Relaxed structures from a DFT study of these cases:
- an O vacancy with 2 N in place of 2 O beside it near the interface of amorphous Al2O3 on amorphous InGaZnO4
- an O vacancy near the interface of amorphous Al2O3 on amorphous InGaZnO4

They can include metastable forms and reference structures, such as a clean host or a free molecule. Learned potentials proposed many of the starting structures, and made any amorphous part.

A periodic cell (Al52Ga20In20N2O155Zn20), relaxed in HSE06:
269
Lattice="11 0 0 0 11 0 0 0 25.6374" pbc="T T T"
O 7.575 9.466 0.215
O 0.274 9.912 0.218
Ga 8.312 3.753 0.294
In 2.585 3.947 0.474
Zn 6.934 0.235 0.658
Zn 3.549 0.554 0.671
O 5.704 7.193 0.653
In 9.41 9.085 1.028
Ga 5.684 5.303 1.056
O 8.985 5.322 1.082
In 3.578 7.513 1.058
O 1.395 7.715 1.127
O 5.819 3.222 1.157
In 10.956 6.137 1.167
O 3.833 5.392 1.279
O 3.049 2.216 1.635
O 9.087 2.675 1.595
Zn 10.994 2.885 1.604
O 3.339 9.82 1.58
O 0.398 0.956 1.713
Zn 1.462 9.66 1.814
O 0.911 4.465 2.192
O 5.814 0.29 2.325
O 8.788 10.593 2.433
O 9.641 7.55 2.504
Ga 5.794 2.116 2.553
O 6.362 5.557 2.844
Zn 8.429 5.819 2.923
Ga 10.352 0.301 3.054
O 4.267 7.699 3.06
Ga 2.823 2.025 3.43
Zn 8.844 2.871 3.493
O 0.391 9.736 3.472
In 4.246 9.879 3.463
O 1.029 6.708 3.694
O 7.154 2.076 3.793
O 4.581 2.668 3.863
Zn 4.957 4.681 3.948
Ga 10.731 7.99 3.929
Ga 1.322 4.867 3.971
O 2.886 0.352 4.122
In 7.345 10.916 4.072
O 9.306 4.552 4.247
Zn 2.849 7.11 4.234
In 5.988 7.325 4.247
O 1.635 3.004 4.387
O 6.003 9.383 4.397
O 10.112 1.465 4.456
O 3.182 5.183 4.559
O 7.882 6.901 4.926
Zn 1.585 10.19 5.02
O 2.931 8.825 5.092
O 8.732 10.071 5.411
Ga 5.671 2.417 5.478
O 6.132 4.22 5.499
Zn 0.114 2.972 5.684
O 10.608 8.137 5.721
O 6.534 0.879 5.885
O 0.832 4.922 5.889
In 8.215 5.022 5.908
O 5.037 6.84 6.086
In 9.755 0.525 6.409
In 2.761 4.045 6.374
In 8.616 8.235 6.482
O 4.112 2.33 6.569
Zn 0.242 6.563 6.702
O 0.808 10.752 6.722
In 3.842 8.301 6.883
O 9.739 2.566 7.037
Zn 2.702 0.956 7.113
O 1.469 2.554 7.212
Zn 5.605 5.386 7.337
O 9.342 6.336 7.314
O 4.087 10.405 7.259
O 1.701 7.708 7.6
In 6.328 10.818 7.597
O 7.413 4.429 7.723
O 7.018 8.814 7.694
Ga 0.834 9.331 7.924
O 3.97 4.496 8
O 8.421 0.405 8.058
In 8.066 2.554 8.429
Ga 4.411 2.712 8.525
O 6.077 1.89 8.61
O 10.145 9.104 8.649
In 0.208 3.008 8.84
Zn 8.477 5.564 8.968
O 4.163 8.312 8.957
O 3.315 1.185 9.116
O 5.939 6.082 9.232
Ga 3.873 10.218 9.158
O 1.976 9.781 9.376
In 6.278 8.139 9.531
O 9.373 3.836 9.569
Zn 2.277 7.575 9.557
O 10.984 1.126 9.69
O 5.693 10.39 9.663
In 9.372 10.902 9.852
O 1.671 3.881 10.007
Ga 10.007 7.926 10.134
Zn 1.687 0.508 10.208
O 8.349 7.125 10.153
O 4.557 3.424 10.347
Ga 4.722 5.286 10.335
O 0.5 6.936 10.391
Zn 6.156 1.177 10.503
O 8.126 1.492 10.502
O 3.208 6.386 10.755
Ga 2.916 3.034 11.123
O 9.838 9.439 11.291
In 8.927 3.075 11.625
In 1.224 5.319 11.568
O 6.014 8.306 11.643
O 2.365 1.401 11.755
Zn 7.381 6.571 11.944
O 3.558 9.322 11.897
O 5.368 5.831 12.042
Ga 4.309 7.462 11.975
O 10.795 3.704 12.104
O 5.487 1.006 12.26
O 8.065 4.819 12.381
Zn 5.341 10.091 12.423
O 2.784 4.144 12.558
Ga 9.92 8.938 13.059
O 8.412 7.81 13.248
Ga 1.563 1.385 13.35
O 0.652 8.259 13.406
Ga 2.449 9.068 13.359
Zn 4.354 4.781 13.457
O 3.351 7.318 13.536
N 8.148 2.278 13.624
O 0.636 5.535 13.634
Ga 6.261 1.886 13.656
Al 10.908 3.956 13.842
O 5.887 3.687 13.927
O 1.672 10.695 13.943
Al 7.656 4.138 13.955
O 6.39 10.068 14.181
N 0.474 2.315 14.411
Ga 7.175 8.441 14.426
O 9.64 10.047 14.493
Al 0.721 6.944 14.605
In 9.482 1.191 14.892
O 9.516 4.307 14.955
O 7.395 5.583 15.043
O 3.157 9.165 15.171
O 5.437 1.415 15.346
O 4.164 5.639 15.378
Al 3.698 7.451 15.364
O 5.756 7.569 15.385
O 10.193 7.224 15.505
Al 9.019 5.906 15.687
O 1.998 6.706 15.741
Al 2 10.361 15.745
O 3.04 3.342 15.778
Al 6.277 10.911 15.755
Al 5.835 5.735 15.954
Al 9.83 8.982 15.953
Al 2.498 5.006 16.15
O 8.091 8.494 16.14
Al 1.305 2.5 16.17
O 7.924 0.351 16.259
O 2.194 0.984 16.305
Al 4.634 2.728 16.345
O 0.455 9.617 16.388
O 0.708 4.247 16.466
O 10.505 1.9 16.715
O 5.77 4.081 16.784
Al 9.865 3.591 16.881
O 5.576 9.739 16.874
Al 6.568 8.184 17.044
O 8.107 2.846 17.308
O 8.948 5.157 17.282
O 3.961 7.645 17.332
O 6.639 6.366 17.497
Al 7.281 4.357 17.683
O 2.716 10.144 17.659
Al 7.958 1.174 17.82
O 4.321 1.898 17.87
O 2.627 5.204 17.908
Al 4.188 9.299 17.85
Al 2.651 1.048 18.148
O 1.573 2.536 18.146
Al 0.95 9.56 18.117
Al 2.755 6.87 18.387
Al 1.161 4.315 18.56
O 1.395 7.944 18.598
O 10.192 9.07 18.622
O 6.527 0.544 18.658
Al 10.904 1.778 18.726
O 10.325 3.509 18.666
O 9.334 0.812 18.85
O 6.853 8.498 18.776
O 0.877 0.173 18.873
O 0.131 5.758 18.891
Al 7.248 6.766 19.228
Al 9.489 5.055 19.31
Al 10.712 7.427 19.326
Al 5.139 1.503 19.44
O 7.49 4.735 19.403
O 8.971 6.82 19.458
O 4.584 9.331 19.629
Al 9.487 10.284 19.703
O 3.393 0.859 19.85
Al 6.41 9.973 19.811
O 3.479 6.751 19.993
O 1.872 4.267 20.337
O 5.967 6.39 20.405
O 0.474 1.878 20.512
O 5.98 2.798 20.451
O 8.003 10.191 20.559
Al 0.976 0.166 20.762
Al 6.156 4.617 20.814
Al 4.863 7.765 20.771
O 5.588 0.349 20.881
O 2.097 9.756 20.872
Al 3.786 10.467 20.946
O 9.805 4.703 21.021
O 0.153 7.448 21.042
Al 2.958 5.467 21.071
O 10.457 10.33 21.124
Al 1.325 3.019 21.465
O 6.209 8.79 21.483
O 4.386 4.563 21.649
Al 6.599 1.657 21.806
Al 1.695 8.161 21.797
Al 0.105 5.765 21.871
O 3.635 8.261 22.026
O 8.257 2.338 22.25
O 1.874 6.279 22.201
Al 7.598 9.615 22.168
O 7.192 4.846 22.328
Al 8.864 4.179 22.418
O 2.708 2.427 22.477
O 1.004 0.421 22.577
O 0.515 3.991 22.663
O 3.884 10.936 22.757
Al 4.147 3.344 22.906
Al 10.614 10.214 22.903
O 7.007 0.11 23.03
O 9.063 9.063 23.019
O 5.615 2.382 23.124
O 9.83 5.924 23.149
Al 2.478 0.841 23.306
O 0.771 8.828 23.291
O 5.044 6.456 23.625
Al 4.159 7.919 23.645
Al 6.586 5.76 23.721
Al 5.36 10.838 23.736
Al 9.296 7.449 23.78
Al 8.684 1.698 23.861
O 9.984 0.522 24.19
O 9.32 3.527 24.193
O 7.594 7.156 24.199
Al 0.102 3.942 24.33
O 5.372 9.134 24.253
O 4.061 3.467 24.669
O 2.84 8.054 24.772
O 2.154 0.543 24.968
Al 5.714 2.638 25.014
Al 1.051 8.386 25.02
O 6.702 4.613 25.108
O 5.2 0.811 25.225
O 7.501 1.961 25.178
O 1.001 5.132 25.241
O 10.274 7.661 25.246
Al 6.561 8.213 25.191
O 0.579 2.572 25.326
Al 0.44 0.745 25.478

A periodic cell (Al52Ga20In20N2O155Zn20, charge +4, net moment 2 μB), relaxed in HSE06:
269
Lattice="11 0 0 0 11 0 0 0 25.6374" pbc="T T T"
O 7.588 9.495 0.244
O 0.271 9.93 0.229
Ga 8.312 3.79 0.333
In 2.606 3.994 0.535
O 5.676 7.2 0.59
Zn 6.991 0.278 0.725
Zn 3.572 0.597 0.728
Ga 5.697 5.337 1.08
O 9.001 5.361 1.083
In 3.587 7.557 1.067
O 1.415 7.745 1.126
In 9.423 9.106 1.057
O 5.876 3.276 1.195
In 10.98 6.162 1.187
O 3.85 5.432 1.345
O 9.108 2.711 1.622
Zn 0.015 2.917 1.636
O 3.354 9.85 1.609
O 0.418 0.985 1.744
O 3.09 2.26 1.685
Zn 1.474 9.695 1.821
O 0.951 4.494 2.219
O 5.839 0.342 2.376
O 9.674 7.576 2.523
O 8.788 10.64 2.451
Ga 5.806 2.17 2.591
O 6.399 5.628 2.857
Zn 8.457 5.855 2.921
Ga 10.358 0.339 3.077
O 4.324 7.757 3.07
Ga 2.856 2.078 3.478
Zn 8.87 2.916 3.517
O 0.407 9.775 3.485
In 4.281 9.934 3.485
O 1.067 6.747 3.714
O 7.164 2.148 3.841
O 4.61 2.744 3.912
Zn 4.983 4.758 3.943
Ga 10.766 8.026 3.946
Ga 1.37 4.914 4.001
In 7.364 10.981 4.111
O 2.946 0.418 4.192
Zn 2.886 7.172 4.223
O 9.35 4.601 4.261
In 6.033 7.4 4.268
O 1.682 3.063 4.45
O 10.143 1.517 4.48
O 6.016 9.461 4.488
O 3.228 5.252 4.619
O 7.919 6.966 4.96
Zn 1.615 10.239 5.005
O 2.963 8.878 5.105
O 8.76 10.126 5.437
Ga 5.729 2.501 5.493
O 6.155 4.317 5.534
Zn 0.173 3.046 5.726
O 10.653 8.195 5.745
O 0.888 4.978 5.938
In 8.261 5.087 5.907
O 6.634 1.005 5.968
O 5.1 6.905 6.125
In 9.812 0.573 6.407
In 2.834 4.14 6.428
In 8.663 8.291 6.487
O 4.177 2.43 6.649
Zn 0.284 6.618 6.707
O 0.881 10.83 6.729
In 3.88 8.351 6.877
Zn 2.741 1.014 7.118
O 9.842 2.604 7.102
O 1.579 2.67 7.315
Zn 5.67 5.414 7.285
O 9.377 6.38 7.35
O 4.181 10.449 7.299
O 1.758 7.769 7.598
In 6.369 10.853 7.602
O 7.477 4.419 7.729
O 7.101 8.89 7.751
Ga 0.878 9.392 7.902
O 8.468 0.447 8.071
O 4.055 4.569 8.164
In 8.092 2.546 8.384
Ga 4.433 2.7 8.592
O 10.195 9.11 8.645
O 6.104 1.886 8.704
In 0.25 2.995 8.871
Zn 8.505 5.571 8.944
O 4.219 8.325 8.988
O 3.346 1.186 9.164
O 6.044 6.138 9.222
Ga 3.898 10.242 9.169
O 2.013 9.809 9.383
Zn 2.309 7.682 9.539
In 6.321 8.178 9.517
O 0.07 1.069 9.6
O 9.391 3.798 9.667
O 5.702 10.332 9.812
In 9.441 10.883 9.831
Ga 4.695 5.278 10.105
Ga 10.057 7.925 10.103
O 8.385 7.11 10.189
Zn 1.738 0.533 10.297
O 4.509 3.442 10.431
O 1.488 3.813 10.371
O 0.575 6.976 10.398
Zn 6.181 1.149 10.538
O 8.128 1.373 10.568
O 3.255 6.388 10.699
Ga 2.93 3.025 11.301
O 9.802 9.4 11.281
In 8.891 2.974 11.565
In 1.456 5.518 11.624
O 3.417 9.252 11.83
O 2.555 1.324 11.886
O 5.491 5.861 11.919
Zn 7.509 6.396 11.852
Ga 4.319 7.447 11.933
O 5.935 8.438 12.034
O 10.779 2.204 12.157
O 5.378 1.137 12.274
Zn 5.038 10.262 12.332
O 8.325 4.716 12.456
O 2.826 4.21 12.716
Ga 9.804 8.815 13.004
O 8.295 7.724 13.225
Ga 2.239 8.882 13.212
Zn 4.535 4.817 13.328
O 0.496 8.006 13.304
N 0.256 2.369 13.369
O 0.221 5.384 13.393
O 3.273 7.196 13.418
Ga 1.719 1.13 13.474
N 8.109 1.876 13.487
Ga 6.172 1.892 13.702
O 1.259 10.405 13.718
Ga 6.7 8.418 13.821
O 6.081 3.725 13.933
Al 7.752 4.328 14.049
O 6.314 10.175 14.142
Al 10.85 3.952 14.274
Al 0.508 6.732 14.515
O 9.545 9.868 14.493
In 9.296 0.88 14.912
O 9.23 3.768 14.953
O 3.01 9.112 15.013
O 7.425 5.694 15.084
O 4.175 5.618 15.327
Al 3.596 7.42 15.252
O 5.702 7.609 15.281
O 2.063 1.054 15.352
O 5.466 1.461 15.431
O 1.922 6.569 15.501
Al 1.842 10.296 15.545
O 10.162 7.11 15.596
O 0.828 4.078 15.737
Al 6.214 10.886 15.738
O 3.141 3.27 15.923
Al 5.822 5.745 15.924
Al 9.822 8.878 15.945
Al 2.554 4.956 15.987
Al 1.478 2.461 16.213
Al 8.577 6.477 16.212
O 7.87 0.206 16.334
O 10.572 1.894 16.269
O 8.201 8.26 16.388
O 0.373 9.678 16.391
Al 4.684 2.686 16.509
Al 9.62 3.393 16.771
O 5.763 4.094 16.824
O 5.482 9.738 16.824
Al 6.513 8.252 16.977
O 8.898 5.035 17.242
O 3.816 7.676 17.223
O 8.034 2.705 17.364
O 6.711 6.404 17.399
O 2.681 10.399 17.443
Al 7.255 4.255 17.735
O 2.425 5.181 17.763
Al 4.068 9.339 17.788
Al 7.898 1.042 17.895
O 4.267 1.836 18.004
O 1.575 2.405 18.009
Al 0.886 9.597 18.108
Al 2.696 6.839 18.332
Al 2.668 1.001 18.461
O 10.419 3.449 18.459
O 1.382 7.974 18.511
O 6.463 0.484 18.687
Al 1.153 4.321 18.709
O 6.741 8.489 18.737
O 10.208 9.101 18.684
O 9.388 0.786 18.798
O 0.932 0.181 18.931
Al 10.923 1.747 18.852
O 0.104 5.737 18.88
Al 7.206 6.799 19.204
Al 9.444 5.055 19.271
O 8.948 6.825 19.302
Al 10.7 7.436 19.312
O 7.498 4.714 19.397
Al 5.141 1.45 19.581
O 4.477 9.335 19.566
Al 6.347 9.924 19.836
Al 9.476 10.279 19.768
O 3.451 6.692 19.917
O 3.352 0.841 20.064
O 1.914 4.21 20.339
O 5.928 6.346 20.334
O 0.525 1.916 20.526
O 6.011 2.763 20.48
O 7.968 10.172 20.54
Al 4.837 7.728 20.723
Al 0.99 0.168 20.863
O 5.571 0.291 20.928
Al 6.144 4.593 20.852
O 2.03 9.722 20.88
O 9.808 4.675 20.961
O 0.112 7.449 21.015
Al 2.974 5.462 21.085
Al 3.759 10.331 21.085
O 10.424 10.428 21.18
O 6.192 8.757 21.399
Al 1.349 3.02 21.564
O 4.38 4.531 21.639
Al 1.633 8.17 21.818
Al 6.624 1.634 21.888
Al 0.073 5.78 21.871
O 3.646 8.335 21.97
O 1.86 6.302 22.152
Al 7.556 9.607 22.175
O 8.277 2.35 22.279
O 7.19 4.868 22.319
Al 8.868 4.217 22.429
O 1.024 0.461 22.624
O 2.713 2.46 22.56
O 0.499 4.042 22.67
O 3.872 10.929 22.833
O 6.978 0.101 23.027
Al 4.165 3.372 22.971
O 9.038 9.08 23.012
Al 10.577 10.248 22.969
O 9.769 5.954 23.084
O 5.62 2.394 23.158
O 0.74 8.845 23.29
Al 2.494 0.867 23.387
O 5.027 6.47 23.472
Al 4.171 7.947 23.621
Al 6.567 5.788 23.722
Al 9.279 7.469 23.794
Al 5.361 10.867 23.807
Al 8.738 1.773 23.911
O 9.993 0.55 24.218
O 9.341 3.575 24.203
O 7.575 7.184 24.194
O 5.4 9.141 24.227
Al 0.123 3.959 24.366
O 4.087 3.51 24.722
O 2.845 8.071 24.74
O 2.165 0.558 25.034
Al 1.054 8.403 25.03
Al 5.743 2.678 25.059
O 6.697 4.64 25.102
O 7.527 1.996 25.202
O 10.279 7.672 25.241
Al 6.58 8.253 25.208
O 5.226 0.846 25.28
O 0.585 2.587 25.343
O 1.022 5.16 25.251
Al 0.451 0.767 25.53

A periodic cell (Al52Ga20In20O158Zn20), relaxed in r2SCAN:
270
Lattice="11 0 0 0 11 0 0 0 25.6374" pbc="T T T"
O 7.592 9.47 0.22
O 0.301 9.9 0.225
Ga 8.316 3.735 0.315
In 2.584 3.938 0.495
Zn 6.979 0.244 0.699
Zn 3.578 0.533 0.698
O 5.725 7.168 0.665
In 9.431 9.082 1.046
Ga 5.705 5.282 1.081
O 8.979 5.312 1.098
In 3.593 7.499 1.086
O 1.405 7.708 1.142
O 5.852 3.214 1.174
In 10.96 6.131 1.19
O 3.85 5.372 1.316
O 3.091 2.197 1.646
O 9.101 2.644 1.606
Zn 0.004 2.873 1.639
O 3.359 9.797 1.591
O 0.418 0.948 1.734
Zn 1.481 9.643 1.837
O 0.938 4.452 2.183
O 5.826 0.275 2.35
O 8.791 10.601 2.44
O 9.641 7.536 2.528
Ga 5.802 2.108 2.575
O 6.399 5.538 2.866
Zn 8.446 5.808 2.954
Ga 10.364 0.295 3.078
O 4.306 7.683 3.089
Ga 2.843 2.019 3.44
Zn 8.861 2.874 3.504
O 0.395 9.72 3.481
In 4.272 9.868 3.49
O 1.043 6.702 3.688
O 7.173 2.081 3.809
O 4.596 2.673 3.888
Zn 4.982 4.688 3.97
Ga 1.33 4.862 3.973
Ga 10.733 7.974 3.961
O 2.898 0.348 4.141
In 7.373 10.914 4.119
O 9.364 4.546 4.253
Zn 2.866 7.105 4.253
In 6.034 7.311 4.294
O 1.631 2.997 4.367
O 10.11 1.461 4.475
O 6.025 9.378 4.464
O 3.198 5.18 4.555
O 7.936 6.888 4.979
Zn 1.588 10.188 5.027
O 2.939 8.826 5.095
Ga 5.7 2.423 5.505
O 6.166 4.226 5.522
O 8.771 10.062 5.455
Zn 0.11 2.954 5.65
O 10.654 8.124 5.757
O 6.576 0.891 5.922
O 0.841 4.91 5.894
In 8.279 4.988 5.953
O 5.044 6.816 6.114
In 2.778 4.047 6.377
In 9.761 0.543 6.475
O 4.124 2.329 6.576
In 8.669 8.237 6.572
Zn 0.284 6.54 6.735
O 0.817 10.752 6.719
In 3.861 8.303 6.899
O 9.704 2.627 7.005
Zn 2.713 0.935 7.088
O 1.474 2.523 7.163
O 4.096 10.413 7.276
Zn 5.629 5.384 7.369
O 9.4 6.303 7.376
O 1.73 7.696 7.595
In 6.327 10.822 7.64
O 7.014 8.805 7.731
O 7.42 4.439 7.772
Ga 0.812 9.307 7.897
O 3.973 4.507 8.024
O 8.413 0.416 8.126
In 8.063 2.557 8.478
Ga 4.385 2.719 8.543
O 6.058 1.907 8.618
O 10.101 9.065 8.587
In 0.23 3.045 8.781
Zn 8.508 5.52 9.018
O 4.172 8.332 8.988
O 3.296 1.185 9.115
Ga 3.86 10.233 9.196
O 5.92 6.072 9.263
O 1.944 9.774 9.358
O 10.937 1.118 9.534
O 9.416 3.805 9.606
Zn 2.288 7.618 9.556
In 6.284 8.13 9.572
O 5.68 10.427 9.719
O 1.683 3.913 9.968
In 9.336 10.936 9.969
Zn 1.63 0.52 10.136
Ga 9.983 7.903 10.083
O 8.336 7.069 10.189
O 0.509 6.968 10.347
O 4.533 3.393 10.384
Ga 4.703 5.266 10.364
Zn 6.079 1.263 10.514
O 8.05 1.514 10.579
O 3.219 6.428 10.76
Ga 2.853 3.014 11.15
O 9.789 9.376 11.266
In 1.27 5.397 11.538
O 2.152 1.427 11.714
In 9.145 2.919 11.657
O 6.003 8.363 11.675
O 3.518 9.381 11.847
Zn 7.41 6.438 11.947
O 5.402 5.872 12.049
Ga 4.309 7.513 11.968
O 10.888 3.82 12.147
O 5.375 1.039 12.26
O 8.039 4.606 12.321
Zn 5.332 10.115 12.37
O 2.809 4.238 12.493
O 10.132 1.174 12.777
Ga 9.89 8.912 13.038
Ga 0.957 1.314 13.092
O 8.401 7.708 13.237
Ga 2.402 9.18 13.311
O 0.642 8.311 13.394
Zn 4.277 4.915 13.459
O 3.344 7.378 13.523
Ga 5.945 1.955 13.691
O 0.727 5.644 13.656
O 7.821 2.292 13.849
O 5.757 3.752 13.923
Al 0.046 4.074 13.873
Al 7.547 4.108 13.919
O 1.541 10.783 13.925
O 6.382 10.08 14.148
O 0.995 2.673 14.319
Ga 7.186 8.445 14.395
O 9.511 9.895 14.53
Al 0.746 7.039 14.632
In 9.283 1.007 14.746
O 9.53 4.266 14.857
O 7.373 5.552 15
O 3.128 9.252 15.125
Al 3.698 7.528 15.342
O 5.327 1.405 15.383
O 4.138 5.69 15.372
O 5.739 7.585 15.357
O 10.2 7.199 15.529
Al 9.019 5.874 15.617
Al 1.931 10.432 15.668
Al 6.199 10.897 15.725
O 2.008 6.792 15.784
O 3.067 3.398 15.861
Al 5.818 5.742 15.933
Al 9.8 8.925 16.027
Al 1.377 2.545 16.091
Al 2.503 5.066 16.143
O 7.847 0.319 16.227
O 8.057 8.439 16.151
O 2.189 1.006 16.314
O 10.481 1.915 16.285
Al 4.605 2.744 16.408
O 0.711 4.266 16.438
O 0.439 9.626 16.369
Al 9.833 3.525 16.763
O 5.76 4.082 16.769
O 5.544 9.743 16.869
Al 6.529 8.178 17.032
O 8.081 2.805 17.242
O 8.931 5.111 17.206
O 3.968 7.677 17.328
O 6.614 6.359 17.479
Al 7.282 4.33 17.648
O 2.701 10.162 17.691
Al 7.93 1.15 17.787
O 4.296 1.905 17.922
O 2.622 5.22 17.908
Al 4.173 9.323 17.872
O 1.509 2.511 18.133
Al 0.954 9.561 18.093
Al 2.629 1.038 18.156
Al 2.759 6.888 18.374
Al 1.151 4.312 18.506
O 10.278 3.443 18.572
O 1.374 7.935 18.579
O 10.163 9.053 18.566
O 6.516 0.536 18.659
O 9.357 0.799 18.769
Al 10.915 1.78 18.841
O 6.848 8.498 18.764
O 0.852 0.16 18.899
O 0.103 5.72 18.856
Al 7.239 6.76 19.197
Al 9.469 5.011 19.272
Al 10.7 7.4 19.294
O 7.496 4.7 19.369
O 8.963 6.791 19.422
Al 5.128 1.495 19.473
O 4.587 9.329 19.641
Al 9.497 10.277 19.677
Al 6.413 9.964 19.811
O 3.355 0.855 19.891
O 3.477 6.756 19.984
O 1.865 4.248 20.314
O 5.97 6.37 20.384
O 5.992 2.782 20.462
O 8.014 10.207 20.549
O 0.463 1.866 20.567
Al 1.001 0.138 20.78
Al 6.164 4.6 20.803
Al 4.873 7.749 20.774
O 5.582 0.336 20.888
O 2.104 9.719 20.87
O 9.815 4.661 20.985
Al 2.96 5.451 21.044
O 0.151 7.428 21.012
Al 3.789 10.448 20.97
O 10.463 10.318 21.113
Al 1.344 3.022 21.481
O 6.234 8.768 21.473
O 4.385 4.548 21.63
Al 6.608 1.639 21.826
Al 0.101 5.75 21.848
Al 1.7 8.134 21.792
O 3.653 8.245 22.036
O 1.876 6.26 22.182
Al 7.613 9.608 22.162
O 8.275 2.319 22.255
O 7.203 4.835 22.314
Al 8.878 4.168 22.409
O 2.718 2.423 22.494
O 1.034 0.384 22.59
O 0.515 3.988 22.668
O 3.898 10.919 22.779
Al 4.157 3.354 22.921
Al 10.624 10.194 22.906
O 7.003 0.091 23.032
O 9.074 9.053 23.018
O 5.629 2.391 23.134
O 9.815 5.915 23.115
Al 2.498 0.835 23.33
O 0.774 8.796 23.288
O 5.043 6.411 23.614
Al 6.598 5.739 23.721
Al 4.17 7.884 23.657
Al 9.301 7.435 23.782
Al 5.371 10.807 23.771
Al 8.714 1.697 23.876
O 10.008 0.512 24.199
O 9.335 3.521 24.2
O 7.6 7.141 24.207
Al 0.116 3.938 24.345
O 5.382 9.101 24.269
O 4.07 3.463 24.687
O 2.85 8.027 24.78
O 2.178 0.539 24.993
Al 5.729 2.635 25.026
Al 1.064 8.363 25.026
O 6.712 4.585 25.102
O 5.219 0.801 25.245
O 7.521 1.943 25.189
O 1.006 5.152 25.234
Al 6.583 8.203 25.216
O 0.601 2.571 25.346
O 10.279 7.645 25.251
Al 0.463 0.736 25.501
